Relaxed surfaces of GeAsCuTe (C2/m)

Miller indices refer to the conventional cell with roughly a = 7.0 Å, b = 12.1 Å, c = 41.8 Å, beta = 96.7°. A slab's termination, or an adsorbate's site, needn't be the most stable one. Unless it was free, the lattice is the bulk crystal's, which may come from another functional.

A (001) slab (18 As, 18 Cu, 18 Ge and 18 Te atoms), relaxed in r2SCAN:
72
Lattice="7.0179 0 0 -3.509 6.0817 0 0 0 52.2361" pbc="T T F"
As 4.634 0 7.132
Te 1.097 2.082 7.105
Te 4.606 4 7.105
Cu 2.402 0 7.943
Ge 5.719 1.871 8.239
Ge 2.21 4.211 8.239
Te 2.385 0 10.5
As 5.785 2.136 10.677
As 2.276 3.946 10.677
Ge 6.86 0 11.217
Cu 3.541 2.081 11.345
Cu 0.033 4.001 11.345
Te 7.017 0 13.941
Te 3.371 2.081 13.909
Te -0.138 4 13.909
Ge 4.563 0 14.879
Cu 1.073 2.065 14.951
Cu 4.582 4.016 14.951
As 1.113 1.944 17.278
As 4.622 4.138 17.278
As 4.503 0 17.372
Ge 5.782 2.087 18.035
Ge 2.273 3.995 18.035
Cu 2.215 0 18.108
Te 2.214 0 20.648
Te 5.712 2.02 20.692
Te 2.203 4.062 20.692
Cu 6.916 0 21.531
Cu 3.359 2.014 21.537
Cu -0.15 4.068 21.537
As 6.886 0 23.874
As 3.375 2.026 23.884
As -0.134 4.056 23.884
Ge 4.547 0 24.876
Ge 1.035 2.02 24.877
Ge 4.544 4.062 24.877
Ge 4.543 0 27.36
Ge 1.038 2.02 27.359
Ge 4.547 4.062 27.359
As 2.205 0 28.362
As 5.715 2.026 28.352
As 2.206 4.056 28.352
Cu 2.174 0 30.705
Cu 5.732 2.014 30.699
Cu 2.223 4.068 30.699
Te 3.378 2.02 31.544
Te -0.131 4.062 31.544
Te 6.877 0 31.588
Cu 6.876 0 34.128
Ge 3.309 2.087 34.201
Ge -0.2 3.995 34.201
As 4.587 0 34.864
As 0.959 1.944 34.959
As 4.468 4.138 34.959
Cu 0.999 2.065 37.285
Cu 4.508 4.016 37.285
Ge 4.527 0 37.357
Te 2.074 0 38.295
Te 5.719 2.081 38.327
Te 2.21 4 38.327
Cu 5.549 2.081 40.891
Cu 2.04 4.001 40.891
Ge 2.23 0 41.02
As 3.306 2.136 41.559
As -0.203 3.946 41.559
Te 6.705 0 41.736
Ge 3.371 1.871 43.997
Ge -0.138 4.211 43.997
Cu 6.688 0 44.293
As 4.456 0 45.104
Te 0.975 2.082 45.131
Te 4.484 4 45.131

A (001) slab with CO2H added as an adsorbate (18 As, 1 C, 18 Cu, 18 Ge, 1 H, 2 O and 18 Te atoms), relaxed in r2SCAN with the first 66 atoms held:
76
Lattice="7.0179 0 0 -3.509 6.0817 0 0 0 52.2361" pbc="T T F"
As 4.634 0 5.882
Te 1.097 2.082 5.855
Te 4.606 4 5.855
Cu 2.402 0 6.693
Ge 5.719 1.871 6.989
Ge 2.21 4.211 6.989
Te 2.385 0 9.25
As 5.785 2.136 9.427
As 2.276 3.946 9.427
Ge 6.86 0 9.967
Cu 3.541 2.081 10.095
Cu 0.033 4.001 10.095
Te 7.017 0 12.691
Te 3.371 2.081 12.659
Te -0.138 4 12.659
Ge 4.563 0 13.629
Cu 1.073 2.065 13.701
Cu 4.582 4.016 13.701
As 1.113 1.944 16.028
As 4.622 4.138 16.028
As 4.503 0 16.122
Ge 5.782 2.087 16.785
Ge 2.273 3.995 16.785
Cu 2.215 0 16.858
Te 2.214 0 19.398
Te 5.712 2.02 19.442
Te 2.203 4.062 19.442
Cu 6.916 0 20.281
Cu 3.359 2.014 20.287
Cu -0.15 4.068 20.287
As 6.886 0 22.624
As 3.375 2.026 22.634
As -0.134 4.056 22.634
Ge 4.547 0 23.626
Ge 1.035 2.02 23.627
Ge 4.544 4.062 23.627
Ge 4.543 0 26.11
Ge 1.038 2.02 26.109
Ge 4.547 4.062 26.109
As 2.205 0 27.112
As 5.715 2.026 27.102
As 2.206 4.056 27.102
Cu 5.732 2.014 29.449
Cu 2.223 4.068 29.449
Cu 2.174 0 29.455
Te 6.877 0 30.338
Te 3.378 2.02 30.294
Te -0.131 4.062 30.294
Cu 6.876 0 32.878
Ge 3.309 2.087 32.951
Ge -0.2 3.995 32.951
As 4.587 0 33.614
As 0.959 1.944 33.709
As 4.468 4.138 33.709
Cu 0.999 2.065 36.035
Cu 4.508 4.016 36.035
Ge 4.527 0 36.107
Te 2.074 0 37.045
Te 5.719 2.081 37.077
Te 2.21 4 37.077
Cu 5.549 2.081 39.641
Cu 2.04 4.001 39.641
Ge 2.23 0 39.77
As 3.306 2.136 40.309
As -0.203 3.946 40.309
Te 6.705 0 40.486
Ge 3.22 1.988 42.725
Ge -0.289 4.094 42.725
Cu 6.811 0 43.029
As 4.488 0 43.528
Te 0.901 2.102 44.016
Te 4.41 3.979 44.016
C 3.913 0 45.448
O 2.78 0 45.853
O 4.99 0 46.25
H 4.659 0 47.165

A (001) slab with CO2H added as an adsorbate (18 As, 1 C, 18 Cu, 18 Ge, 1 H, 2 O and 18 Te atoms), relaxed in r2SCAN with the first 66 atoms held:
76
Lattice="7.0179 0 0 -3.509 6.0817 0 0 0 52.2361" pbc="T T F"
As 4.634 0 5.882
Te 1.097 2.082 5.855
Te 4.606 4 5.855
Cu 2.402 0 6.693
Ge 5.719 1.871 6.989
Ge 2.21 4.211 6.989
Te 2.385 0 9.25
As 5.785 2.136 9.427
As 2.276 3.946 9.427
Ge 6.86 0 9.967
Cu 3.541 2.081 10.095
Cu 0.033 4.001 10.095
Te 7.017 0 12.691
Te 3.371 2.081 12.659
Te -0.138 4 12.659
Ge 4.563 0 13.629
Cu 1.073 2.065 13.701
Cu 4.582 4.016 13.701
As 1.113 1.944 16.028
As 4.622 4.138 16.028
As 4.503 0 16.122
Ge 5.782 2.087 16.785
Ge 2.273 3.995 16.785
Cu 2.215 0 16.858
Te 2.214 0 19.398
Te 5.712 2.02 19.442
Te 2.203 4.062 19.442
Cu 6.916 0 20.281
Cu 3.359 2.014 20.287
Cu -0.15 4.068 20.287
As 6.886 0 22.624
As 3.375 2.026 22.634
As -0.134 4.056 22.634
Ge 4.547 0 23.626
Ge 1.035 2.02 23.627
Ge 4.544 4.062 23.627
Ge 4.543 0 26.11
Ge 1.038 2.02 26.109
Ge 4.547 4.062 26.109
As 2.205 0 27.112
As 5.715 2.026 27.102
As 2.206 4.056 27.102
Cu 5.732 2.014 29.449
Cu 2.223 4.068 29.449
Cu 2.174 0 29.455
Te 6.877 0 30.338
Te 3.378 2.02 30.294
Te -0.131 4.062 30.294
Cu 6.876 0 32.878
Ge 3.309 2.087 32.951
Ge -0.2 3.995 32.951
As 4.587 0 33.614
As 0.959 1.944 33.709
As 4.468 4.138 33.709
Cu 0.999 2.065 36.035
Cu 4.508 4.016 36.035
Ge 4.527 0 36.107
Te 2.074 0 37.045
Te 5.719 2.081 37.077
Te 2.21 4 37.077
Cu 5.549 2.081 39.641
Cu 2.04 4.001 39.641
Ge 2.23 0 39.77
As 3.306 2.136 40.309
As -0.203 3.946 40.309
Te 6.705 0 40.486
Ge 3.28 1.977 42.718
Ge -0.242 4.084 42.723
Cu 6.864 0.004 43.034
As 1.029 6.075 43.538
Te 0.969 2.093 44.013
Te 4.476 3.975 44.019
O 3.781 0.143 45.273
O 2.037 5.164 46.207
C 0.986 5.744 46.285
H 0.469 5.955 47.235

A (001) slab (18 As, 18 Cu, 18 Ge and 18 Te atoms), relaxed in HSE06+D4 with the first 66 atoms held:
72
Lattice="7.0179 0 0 -3.509 6.0817 0 0 0 52.2361" pbc="T T F"
As 4.634 0 5.882
Te 1.097 2.082 5.855
Te 4.606 4 5.855
Cu 2.402 0 6.693
Ge 5.719 1.871 6.989
Ge 2.21 4.211 6.989
Te 2.385 0 9.25
As 5.785 2.136 9.427
As 2.276 3.946 9.427
Ge 6.86 0 9.967
Cu 3.541 2.081 10.095
Cu 0.033 4.001 10.095
Te 7.017 0 12.691
Te 3.371 2.081 12.659
Te -0.138 4 12.659
Ge 4.563 0 13.629
Cu 1.073 2.065 13.701
Cu 4.582 4.016 13.701
As 1.113 1.944 16.028
As 4.622 4.138 16.028
As 4.503 0 16.122
Ge 5.782 2.087 16.785
Ge 2.273 3.995 16.785
Cu 2.215 0 16.858
Te 2.214 0 19.398
Te 5.712 2.02 19.442
Te 2.203 4.062 19.442
Cu 6.916 0 20.281
Cu 3.359 2.014 20.287
Cu -0.15 4.068 20.287
As 6.886 0 22.624
As 3.375 2.026 22.634
As -0.134 4.056 22.634
Ge 4.547 0 23.626
Ge 1.035 2.02 23.627
Ge 4.544 4.062 23.627
Ge 4.543 0 26.11
Ge 1.038 2.02 26.109
Ge 4.547 4.062 26.109
As 2.205 0 27.112
As 5.715 2.026 27.102
As 2.206 4.056 27.102
Cu 5.732 2.014 29.449
Cu 2.223 4.068 29.449
Cu 2.174 0 29.455
Te 6.877 0 30.338
Te 3.378 2.02 30.294
Te -0.131 4.062 30.294
Cu 6.876 0 32.878
Ge 3.309 2.087 32.951
Ge -0.2 3.995 32.951
As 4.587 0 33.614
As 0.959 1.944 33.709
As 4.468 4.138 33.709
Cu 0.999 2.065 36.035
Cu 4.508 4.016 36.035
Ge 4.527 0 36.107
Te 2.074 0 37.045
Te 5.719 2.081 37.077
Te 2.21 4 37.077
Cu 5.549 2.081 39.641
Cu 2.04 4.001 39.641
Ge 2.23 0 39.77
As 3.306 2.136 40.309
As -0.203 3.946 40.309
Te 6.705 0 40.486
Ge 3.381 1.867 42.713
Ge -0.128 4.215 42.713
Cu 6.702 0 43.03
As 4.437 0 43.826
Te 1.002 2.114 43.826
Te 4.511 3.968 43.826

A (001) slab with CO2H added as an adsorbate (18 As, 1 C, 18 Cu, 18 Ge, 1 H, 2 O and 18 Te atoms), relaxed in HSE06+D4 with the first 66 atoms held:
76
Lattice="7.0179 0 0 -3.509 6.0817 0 0 0 52.2361" pbc="T T F"
As 4.634 0 5.882
Te 1.097 2.082 5.855
Te 4.606 4 5.855
Cu 2.402 0 6.693
Ge 5.719 1.871 6.989
Ge 2.21 4.211 6.989
Te 2.385 0 9.25
As 5.785 2.136 9.427
As 2.276 3.946 9.427
Ge 6.86 0 9.967
Cu 3.541 2.081 10.095
Cu 0.033 4.001 10.095
Te 7.017 0 12.691
Te 3.371 2.081 12.659
Te -0.138 4 12.659
Ge 4.563 0 13.629
Cu 1.073 2.065 13.701
Cu 4.582 4.016 13.701
As 1.113 1.944 16.028
As 4.622 4.138 16.028
As 4.503 0 16.122
Ge 5.782 2.087 16.785
Ge 2.273 3.995 16.785
Cu 2.215 0 16.858
Te 2.214 0 19.398
Te 5.712 2.02 19.442
Te 2.203 4.062 19.442
Cu 6.916 0 20.281
Cu 3.359 2.014 20.287
Cu -0.15 4.068 20.287
As 6.886 0 22.624
As 3.375 2.026 22.634
As -0.134 4.056 22.634
Ge 4.547 0 23.626
Ge 1.035 2.02 23.627
Ge 4.544 4.062 23.627
Ge 4.543 0 26.11
Ge 1.038 2.02 26.109
Ge 4.547 4.062 26.109
As 2.205 0 27.112
As 5.715 2.026 27.102
As 2.206 4.056 27.102
Cu 5.732 2.014 29.449
Cu 2.223 4.068 29.449
Cu 2.174 0 29.455
Te 6.877 0 30.338
Te 3.378 2.02 30.294
Te -0.131 4.062 30.294
Cu 6.876 0 32.878
Ge 3.309 2.087 32.951
Ge -0.2 3.995 32.951
As 4.587 0 33.614
As 0.959 1.944 33.709
As 4.468 4.138 33.709
Cu 0.999 2.065 36.035
Cu 4.508 4.016 36.035
Ge 4.527 0 36.107
Te 2.074 0 37.045
Te 5.719 2.081 37.077
Te 2.21 4 37.077
Cu 5.549 2.081 39.641
Cu 2.04 4.001 39.641
Ge 2.23 0 39.77
As 3.306 2.136 40.309
As -0.203 3.946 40.309
Te 6.705 0 40.486
Ge 3.214 1.987 42.693
Ge -0.295 4.094 42.693
Cu 6.816 0 43.014
As 4.455 0 43.492
Te 0.92 2.139 43.973
Te 4.429 3.943 43.973
C 3.874 0 45.4
O 2.742 0 45.792
O 4.936 0 46.206
H 4.607 0 47.118

A (001) slab with CO2H added as an adsorbate (18 As, 1 C, 18 Cu, 18 Ge, 1 H, 2 O and 18 Te atoms), relaxed in HSE06+D4 with the first 66 atoms held:
76
Lattice="7.0179 0 0 -3.509 6.0817 0 0 0 52.2361" pbc="T T F"
As 4.634 0 5.882
Te 1.097 2.082 5.855
Te 4.606 4 5.855
Cu 2.402 0 6.693
Ge 5.719 1.871 6.989
Ge 2.21 4.211 6.989
Te 2.385 0 9.25
As 5.785 2.136 9.427
As 2.276 3.946 9.427
Ge 6.86 0 9.967
Cu 3.541 2.081 10.095
Cu 0.033 4.001 10.095
Te 7.017 0 12.691
Te 3.371 2.081 12.659
Te -0.138 4 12.659
Ge 4.563 0 13.629
Cu 1.073 2.065 13.701
Cu 4.582 4.016 13.701
As 1.113 1.944 16.028
As 4.622 4.138 16.028
As 4.503 0 16.122
Ge 5.782 2.087 16.785
Ge 2.273 3.995 16.785
Cu 2.215 0 16.858
Te 2.214 0 19.398
Te 5.712 2.02 19.442
Te 2.203 4.062 19.442
Cu 6.916 0 20.281
Cu 3.359 2.014 20.287
Cu -0.15 4.068 20.287
As 6.886 0 22.624
As 3.375 2.026 22.634
As -0.134 4.056 22.634
Ge 4.547 0 23.626
Ge 1.035 2.02 23.627
Ge 4.544 4.062 23.627
Ge 4.543 0 26.11
Ge 1.038 2.02 26.109
Ge 4.547 4.062 26.109
As 2.205 0 27.112
As 5.715 2.026 27.102
As 2.206 4.056 27.102
Cu 5.732 2.014 29.449
Cu 2.223 4.068 29.449
Cu 2.174 0 29.455
Te 6.877 0 30.338
Te 3.378 2.02 30.294
Te -0.131 4.062 30.294
Cu 6.876 0 32.878
Ge 3.309 2.087 32.951
Ge -0.2 3.995 32.951
As 4.587 0 33.614
As 0.959 1.944 33.709
As 4.468 4.138 33.709
Cu 0.999 2.065 36.035
Cu 4.508 4.016 36.035
Ge 4.527 0 36.107
Te 2.074 0 37.045
Te 5.719 2.081 37.077
Te 2.21 4 37.077
Cu 5.549 2.081 39.641
Cu 2.04 4.001 39.641
Ge 2.23 0 39.77
As 3.306 2.136 40.309
As -0.203 3.946 40.309
Te 6.705 0 40.486
Ge 3.253 1.977 42.687
Ge -0.266 4.083 42.691
Cu 6.856 0.003 43.021
As 0.978 6.076 43.501
Te 0.966 2.127 43.969
Te 4.473 3.936 43.977
O 3.759 0.131 45.224
O 2.009 5.145 46.126
C 0.966 5.728 46.223
H 0.465 5.935 47.18
